Trigonal FeCu2Al4 from first principles

This crystal was built from FeCu2Al4 (R-3m; itself a constructed crystal) by rearranging the Fe and Cu atoms into a pattern of space group R3m.

How was it computed?
Structure relaxed by r2SCAN in the program VASP. Relaxed separately: PBEsol (VASP) and the machine-learned potential PET-OMat-S.

Computing times, on virtual CPUs of a shared Intel Xeon server
Method | k-points | One run
r2SCAN (VASP) | 9×9×9 | 4.8 min on 16 CPUs
PBEsol (VASP) | 9×9×9 | 2.1 min on 12 CPUs
PET-OMat-S | n/a | under 1 s on 1 CPU
One run is the wall time to compute the 14-atom cell from scratch, at fixed geometry with those k-points, plus any analysis of its bands, orbitals and charges, which differs between methods.

The properties listed below are for a state with no moment on Fe. The density of states is a broadened average over interpolated bands, and can be 20% or more from the value at the Fermi level itself. A review of the runs doubts the density of states, as the average over energy may be far from the value at the Fermi level itself, and can even change the other way.

Where are the atoms?
The crystal is trigonal (R3m). Its primitive cell in extended XYZ format, in Å:
14
Lattice="-4.0756 0 0 2.0378 3.5296 0 2.0378 1.1765 -13.238" pbc="T T T"
Al 0 2.353 -4.064
Al -2.038 1.177 -10.609
Al 2.038 3.53 -2.493
Al 0 2.353 -9.164
Al -2.038 1.177 -5.752
Al 2.038 3.53 -12.39
Al -2.038 1.177 -0.789
Al 2.038 3.53 -7.774
Fe 2.038 3.53 -0.01
Fe -2.038 1.177 -8.165
Cu 0 2.353 -6.649
Cu 0 2.353 -1.605
Cu 2.038 3.53 -4.949
Cu 0 2.353 -11.633

What does the calculation predict?
Method | Formation energy (eV/atom) | Volume per atom (Å³) | Bulk modulus (GPa) | Density of states within 0.4 eV of E_F (states/eV per atom)
r2SCAN | −0.195 | 13.60 | n/a | 0.37
PBEsol | −0.251 | 13.60 | n/a | 0.43
PET-OMat-S | −0.238 | 13.97 | 110 | n/a

It has no band gap in r2SCAN. The force field EAM has no result, as it relaxes the crystal to another structure.

What is known of its stability?
At 0 K, PET-OMat-S finds no imaginary vibration in a supercell of 56 atoms. In r2SCAN another ordering, of space group R-3m, lies 43 meV/atom lower.